Relaxed structures: amorphous SiO2/HfO2 with an oxide layer of 50% Pr and 50% Ta

Each slab has the added oxide between SiO2 below and HfO2 above. Learned potentials melted, quenched and relaxed it. DFT then relaxed only its middle, for up to 12 steps.

A slab (Hf24O112Pr4Si24Ta4), relaxed in r2SCAN:
168
Lattice="10.5 0 0 0 10.5 0 0 0 30" pbc="T T F"
O 8.124 0.929 5.472
O 7.974 6.078 5.616
O 0.269 1.223 5.744
O 9.106 3.44 5.673
O 7.489 8.835 5.689
O 5.513 0.102 5.785
Si 9.298 1.867 6.11
Si 7.098 10.354 6.134
O 2.879 0.58 6.284
O 4.642 2.486 6.377
Si 8.251 4.642 6.395
O 5.643 7.14 6.409
Si 7.268 7.373 6.37
O 1.047 9.253 6.549
O 6.774 4.021 6.595
O 4.247 4.987 6.632
Si 1.318 0.357 6.665
Si 4.408 0.924 6.669
O 2.831 7.26 6.728
Si 5.257 3.793 7.063
Si 4.265 6.544 7.052
Si 1.547 7.996 7.455
O 7.22 0.104 7.746
O 9.171 1.807 7.73
O 0.276 7.023 7.738
O 9.016 5.047 7.784
O 8.074 7.434 7.803
O 1.049 0.831 8.202
O 4.71 0.629 8.259
Si 9.333 6.546 8.358
O 5.75 8.758 8.562
O 5.366 3.629 8.676
O 4.401 6.579 8.674
Si 6.03 10.327 8.8
Si 10.263 1.562 8.883
O 2.059 8.61 8.863
O 2.837 3.448 9.236
Si 5.121 7.666 9.614
O 0.247 2.884 9.65
Si 4.328 3.594 9.888
O 9.717 0.472 9.971
O 9.479 6.741 9.953
Si 1.511 3.743 10.15
O 1.011 5.256 10.238
O 6.375 0.175 10.342
Si 2.395 8.555 10.407
O 6.192 6.902 10.546
O 3.973 8.259 10.61
O 4.512 2.314 10.844
O 4.521 4.89 10.845
Si 0.206 6.454 11
O 2.125 10.04 10.963
O 1.384 7.567 11.162
Si 5.785 5.669 11.538
Si 9.647 0.17 11.554
O 1.924 3.361 11.67
Si 6.748 0.251 11.948
O 7.002 4.734 11.909
O 8.275 0.845 12.081
O 9.79 9.146 12.083
O 0.428 1.016 12.265
Si 1.889 0.204 12.378
Si 4.417 2.039 12.423
O 10.069 6.239 12.471
O 6.615 9.357 12.682
O 3.169 1.069 12.779
O 5.827 1.353 12.775
O 5.217 6.324 12.945
Si 2.448 3.957 13.076
O 2.615 5.587 13.061
O 3.991 3.365 13.297
Pr 8.477 4.782 13.588
Si 3.812 6.457 13.741
O 1.612 9.804 13.675
Ta 9.969 8.223 13.87
O 3.617 8.029 13.962
O 1.368 3.573 14.201
O 8.423 7.245 14.501
O 8.505 2.504 14.678
O 0.966 7.529 14.741
Pr 0.148 1.418 14.753
Pr 6.213 8.661 14.767
O 9.676 9.751 14.803
O 3.934 5.83 15.241
Ta 2.658 9.197 15.329
O 6.9 5.18 15.548
O 4.328 9.769 15.643
O 9.624 5.14 15.659
O 7.138 0.054 15.764
O 1.977 0.469 15.997
Ta 7.396 1.818 16.036
O 5.72 2.596 15.982
Pr 1.417 5.338 15.969
Hf 5.019 4.437 16.247
O 3.135 3.609 16.551
Ta 8.317 6.16 16.574
O 0.433 2.678 16.736
O 2.436 8.136 16.901
O 6.864 7.525 17
O 9.63 7.477 17.085
Hf 2.362 1.987 17.324
O 8.351 2.174 17.62
O 5.062 4.893 18.091
O 8.389 4.998 18.142
O 0.818 4.918 18.225
Hf 9.978 3.263 18.43
O 8.085 9.827 18.488
O 0.967 9.967 18.488
O 3.668 1.24 18.587
Hf 9.818 8.644 18.67
Hf 6.571 8.369 18.819
O 4.651 9.14 18.754
Hf 2.63 8.538 18.851
O 1.301 2.327 19.069
O 3.155 6.727 19.51
O 0.83 7.561 19.525
O 8.431 7.479 19.594
O 6.253 1.575 19.784
Hf 4.637 5.329 19.947
O 6.087 6.772 19.88
Hf 4.709 0.352 19.969
Hf 7.951 0.664 20.018
O 9.59 1.855 19.952
Hf 1.292 5.651 19.989
Hf 0.865 0.658 20.104
Hf 7.926 5.612 20.073
O 9.841 4.673 20.417
O 2.849 4.423 20.546
O 6.436 9.642 20.548
O 9.807 9.833 20.533
O 2.724 9.922 20.491
O 6.385 4.377 20.572
O 1.077 0.43 22.171
O 4.577 0.437 22.168
O 8.077 0.437 22.17
O 1.081 5.68 22.175
O 4.578 5.688 22.172
O 8.077 5.689 22.175
O 1.079 3.154 22.365
O 4.578 3.162 22.368
O 8.081 3.163 22.363
O 1.078 8.404 22.356
O 4.579 8.41 22.37
O 8.077 8.411 22.368
Hf 2.827 9.524 22.649
Hf 2.828 4.275 22.657
Hf 6.329 4.279 22.653
Hf 9.832 4.277 22.657
Hf 6.327 9.527 22.655
Hf 9.829 9.526 22.65
Hf 1.077 1.686 23.756
Hf 4.577 1.689 23.753
Hf 8.078 1.693 23.752
Hf 1.078 6.941 23.754
Hf 4.577 6.939 23.759
Hf 8.077 6.942 23.759
O 2.826 0.394 24.121
O 6.325 0.399 24.124
O 9.827 0.396 24.123
O 2.831 5.646 24.129
O 6.326 5.648 24.127
O 9.828 5.648 24.128
O 2.826 2.836 24.186
O 6.33 2.839 24.178
O 9.828 2.838 24.183
O 2.823 8.089 24.18
O 6.328 8.09 24.187
O 9.832 8.091 24.179

A slab (Hf24O112Pr4Si24Ta4), relaxed in r2SCAN:
168
Lattice="10.5 0 0 0 10.5 0 0 0 30" pbc="T T F"
O 7.371 4.934 5.486
O 4.651 5.591 5.458
O 1.428 1.684 5.733
O 9.384 2.866 5.728
O 2.756 3.813 5.694
O 6.246 7.569 5.673
O 9.777 0.232 5.998
Si 6.162 5.963 5.975
O 4.251 1.66 6.16
Si 10.389 1.69 6.302
O 6.855 2.518 6.338
Si 8.045 3.649 6.314
Si 3.29 5.213 6.277
O 2.093 6.323 6.289
O 6.211 10.37 6.299
Si 2.782 2.344 6.382
O 8.3 8.687 6.446
O 0.492 8.458 6.636
Si 6.706 8.83 6.619
Si 5.757 1.38 6.773
Si 9.676 9.382 6.881
Si 1.117 7.121 7.328
O 6.214 5.723 7.581
O 8.59 4.231 7.754
O 3.717 4.89 7.807
O 10.267 6.33 7.813
O 10.495 1.789 7.933
O 2.528 2.356 8.001
O 6.161 8.542 8.116
O 5.701 1.542 8.386
O 9.468 9.701 8.452
O 0.676 4.146 8.618
Si 9.78 4.975 8.58
Si 5.046 5.304 8.612
O 2.06 7.514 8.599
Si 1.121 2.605 8.775
O 5.468 4.046 9.455
Si 5.357 8.304 9.483
O 3.912 9.05 9.548
O 4.949 6.648 9.626
Si 5.907 2.506 9.663
O 7.502 2.42 9.846
O 1.154 9.585 9.832
Si 2.377 8.492 9.856
Si 10.056 9.9 9.926
O 9.192 5.074 10.085
O 9.671 0.93 10.287
O 1.378 2.116 10.31
O 6.353 8.804 10.673
Si 8.427 1.713 10.932
O 5.098 2.047 10.942
O 9.103 8.968 10.884
O 2.438 7.749 11.275
Si 7.651 9.359 11.549
Si 9.316 4.566 11.647
O 7.649 0.513 11.734
Si 1.558 1.39 11.802
O 8.974 2.926 11.86
Pr 3.987 5.932 12.014
O 3.128 1.188 12.075
O 0.317 4.855 12.1
Si 4.198 2.435 12.24
O 5.72 4.332 12.246
O 0.829 0.01 12.271
O 3.168 3.747 12.31
O 8.193 5.347 12.516
O 0.97 2.388 12.962
O 7.532 8.769 13.012
Si 6.705 5.166 13.184
O 5.883 6.632 13.196
Pr 1.409 8.41 13.424
O 4.962 2.201 13.622
Ta 1.529 4.216 13.615
O 2.253 5.968 13.571
Pr 9.873 0.959 14.14
Hf 6.018 8.429 14.235
O 3.861 8.147 14.321
O 10.058 9.221 14.491
O 5.702 10.337 14.459
O 10.342 4.335 14.589
O 6.859 4.744 14.745
Si 4.908 1.174 14.865
O 2.313 3.555 15.216
O 3.366 0.841 15.267
O 8.633 2.374 15.618
O 1.491 7.685 15.805
O 6.824 7.66 15.815
O 0.653 1.159 15.98
Ta 3.325 7.59 16.05
O 5.619 1.882 16.123
Ta 9.285 4.195 16.111
O 8.66 5.97 16.281
O 4.471 6.104 16.336
Hf 2.275 1.95 16.436
Pr 9.37 8.239 16.436
Hf 6.471 5.777 16.46
O 7.775 10.127 16.914
Hf 7.379 1.58 17.003
O 3.933 9.024 17.004
O 7.53 3.907 17.366
O 0.057 4.243 17.426
O 2.925 1.242 18.316
O 6.547 6.14 18.512
O 8.764 1.288 18.566
O 1.721 6.128 18.604
O 6.049 0.955 18.654
O 9.341 8.759 18.714
Hf 4.211 10.095 18.763
O 9.62 6.141 18.886
Si 0.597 4.938 19.102
Hf 7.704 9.918 19.111
Hf 8.026 4.77 19.201
O 5.867 8.9 19.166
O 1.685 3.675 19.362
O 3.103 8.767 19.558
O 9.803 3.881 19.742
Hf 2.544 2.156 20.17
O 7.429 3.211 20.24
Hf 2.356 7.11 20.231
Hf 6.065 7.193 20.246
Hf 9.395 2.003 20.296
O 4.283 3.206 20.268
Ta 9.591 7.51 20.306
Hf 5.8 2.057 20.37
O 0.696 1.183 20.647
O 0.654 8.371 20.603
O 7.848 8.416 20.61
O 4.211 0.604 20.673
O 4.255 6.356 20.671
O 7.744 0.647 20.791
O 0.623 5.817 20.761
O 7.679 5.947 20.801
O 2.444 1.884 22.41
O 5.938 1.882 22.404
O 9.447 1.885 22.402
O 2.444 7.133 22.407
O 5.941 7.133 22.407
O 9.445 7.136 22.404
O 2.442 4.611 22.6
O 5.939 4.612 22.596
O 9.441 4.614 22.597
O 2.444 9.859 22.598
O 5.94 9.861 22.602
O 9.444 9.865 22.598
Hf 0.695 0.481 22.891
Hf 4.191 0.48 22.896
Hf 7.692 0.479 22.889
Hf 0.691 5.73 22.89
Hf 4.19 5.731 22.892
Hf 7.691 5.731 22.89
Hf 2.441 3.146 23.992
Hf 5.94 3.145 23.985
Hf 9.441 3.144 23.985
Hf 2.442 8.395 23.99
Hf 5.941 8.394 23.99
Hf 9.443 8.397 23.986
O 0.692 1.856 24.362
O 4.193 1.857 24.364
O 7.693 1.855 24.355
O 0.689 4.297 24.416
O 4.191 4.298 24.418
O 7.689 4.295 24.411
O 0.692 7.107 24.358
O 4.191 7.106 24.362
O 7.693 7.106 24.358
O 0.692 9.549 24.416
O 4.19 9.547 24.422
O 7.692 9.547 24.415

A slab (Hf24O112Pr4Si24Ta4), relaxed in r2SCAN:
168
Lattice="10.5 0 0 0 10.5 0 0 0 30" pbc="T T F"
O 0.847 8.879 5.28
O 0.932 1.259 5.495
O 0.265 6.257 5.607
O 2.784 7.264 5.622
Si 1.23 7.497 6.05
Si 0.783 10.255 6.131
O 1.045 3.868 6.2
O 5.348 8.243 6.232
O 8.918 4.305 6.269
O 4.71 5.647 6.36
Si 10.377 4.962 6.513
Si 4.135 7.156 6.479
Si 1.398 2.364 6.624
O 9.794 10.191 6.727
O 8.168 1.87 6.85
O 2.973 2.084 6.926
O 4.761 0.127 7.016
O 6.418 3.913 7.047
O 2.071 10.156 7.149
Si 7.937 3.423 7.224
O 7.31 9.97 7.232
Si 5.804 9.42 7.3
Si 8.584 0.428 7.474
Si 3.33 0.616 7.556
Si 5.347 4.935 7.675
O 1.03 7.616 7.679
O 0.608 2.029 8.005
O 3.703 7.353 8.038
O 10.328 5.417 8.076
O 4.253 4.157 8.585
O 5.888 6.121 8.698
O 8.192 3.64 8.797
Si 0.256 6.779 8.844
O 5.713 8.797 8.804
O 9.165 0.664 8.996
Si 4.938 7.411 9.094
O 3.46 0.611 9.163
O 9.631 7.649 9.677
Pr 1.477 1.027 9.965
O 1.336 6.342 9.963
Si 7.451 3.451 10.222
Si 4.367 3.932 10.184
Si 8.685 0.901 10.511
O 5.975 4.023 10.519
O 7.387 1.85 10.569
O 4.518 7.293 10.639
O 3.816 2.525 10.748
O 0.7 9.514 10.777
O 3.347 4.949 10.948
Si 9.846 8.723 10.918
O 0.844 3.966 11.026
Si 1.789 5.337 11.111
O 8.566 4.157 11.229
O 8.646 9.919 11.173
O 9.848 1.834 11.277
Si 9.974 3.417 11.725
Si 3.94 1.796 12.203
Si 5.137 7.285 12.153
O 2.688 0.793 12.329
O 5.332 0.996 12.295
O 6.444 6.388 12.345
O 9.55 7.983 12.36
O 5.508 8.851 12.367
O 1.511 6.098 12.533
Si 5.786 10.219 13.144
Pr 8.405 5.864 13.22
O 3.926 6.88 13.199
O 3.988 2.957 13.341
O 9.976 3.707 13.278
O 7.322 10.393 13.542
Si 2.535 6.294 13.806
Hf 8.943 9.326 13.839
O 10.483 0.021 14.05
Pr 2.231 10.16 14.285
O 2.571 4.831 14.485
O 4.853 10.11 14.501
Si 3.117 3.29 14.671
O 2.024 2.08 14.783
O 8.667 7.597 14.81
O 2.026 7.448 14.864
O 7.798 4.517 14.956
Pr 10.273 2.215 15.142
O 5.952 7.807 15.516
Si 5.066 9.112 15.825
O 8.317 9.917 15.982
O 6.035 1.905 16.059
O 3.894 3.356 16.054
O 3.489 9.031 16.184
O 0.639 9.096 16.509
Hf 7.749 7.953 16.622
O 8.453 2.366 16.741
Ta 8.082 4.359 16.74
Ta 1.968 7.855 16.828
Ta 7.208 0.792 16.949
O 10.164 4.036 16.914
O 5.903 9.83 17.006
O 8.695 6.113 17.106
O 0.285 1.103 17.208
O 1.081 6.295 17.263
Hf 4.854 2.716 17.595
O 6.347 4.433 17.729
O 3.602 7.25 18.223
O 9.013 8.353 18.222
O 3.542 1.285 18.284
O 6.609 7.431 18.263
Hf 10.387 9.871 18.331
O 6.279 1.423 18.516
Hf 10.03 2.426 18.543
O 8.651 0.643 18.552
O 3.973 4.325 18.637
Hf 10.321 5.556 18.652
Hf 5.24 6.048 18.735
O 1.538 8.682 18.715
O 8.732 4.101 18.762
O 0.904 3.806 19.225
O 1 0.861 19.615
Ta 2.826 0.852 19.943
O 1.427 6.167 19.945
Hf 2.716 7.73 20.02
Hf 7.957 7.983 19.99
Hf 2.618 4.445 20.075
Hf 7.427 0.901 20.214
Hf 7.491 4.204 20.309
O 6.517 5.932 20.276
O 6.752 9.547 20.283
O 9.199 6.147 20.359
O 3.582 9.636 20.438
O 9.101 2.418 20.509
O 3.968 6.111 20.517
O 9.463 9.397 20.46
O 3.425 2.555 20.576
O 6.403 2.643 20.646
O 2.821 0.822 22.178
O 8.069 0.82 22.174
O 2.816 4.314 22.18
O 8.066 4.314 22.182
O 2.82 7.813 22.181
O 8.068 7.811 22.18
O 0.094 0.816 22.375
O 5.345 0.815 22.37
O 0.092 4.315 22.383
O 5.343 4.314 22.377
O 0.094 7.813 22.378
O 5.344 7.814 22.375
Hf 4.228 2.564 22.663
Hf 9.479 2.565 22.667
Hf 4.229 6.062 22.664
Hf 9.479 6.064 22.67
Hf 4.232 9.565 22.664
Hf 9.482 9.565 22.662
Hf 1.566 0.815 23.762
Hf 6.816 0.815 23.759
Hf 1.565 4.313 23.767
Hf 6.814 4.313 23.765
Hf 1.565 7.813 23.765
Hf 6.814 7.813 23.763
O 2.857 2.564 24.136
O 8.108 2.563 24.139
O 2.856 6.064 24.135
O 8.106 6.064 24.14
O 2.859 9.567 24.134
O 8.108 9.567 24.129
O 0.416 2.563 24.194
O 5.666 2.563 24.188
O 0.416 6.067 24.198
O 5.666 6.065 24.191
O 0.419 9.566 24.188
O 5.669 9.566 24.188
